Relaxed structures from a DFT study of gaseous MoO2I2; name: diiododioxomolybdenum

They can include metastable forms and fragments. An ion may have rearranged or come apart. Learned potentials proposed many of the starting structures.

The cation of MoO2I2 (2 I, 1 Mo and 2 O atoms, charge +1, doublet), relaxed in ωB97X-D3(BJ):
5
pbc="F F F"
Mo 0.368 0.142 -0.13
O 1.546 -0.752 -0.847
O 0.888 1.696 -0.011
I -0.741 -0.871 2.003
I -2.061 -0.215 -1.014

The anion of MoO2I2 (2 I, 1 Mo and 2 O atoms, charge -1, doublet), relaxed in ωB97X-D3(BJ):
5
pbc="F F F"
Mo 0.324 0.084 -0.106
O 1.372 -1.076 -0.762
O 0.906 1.672 0.017
I -0.596 -0.738 2.261
I -2.005 0.058 -1.409
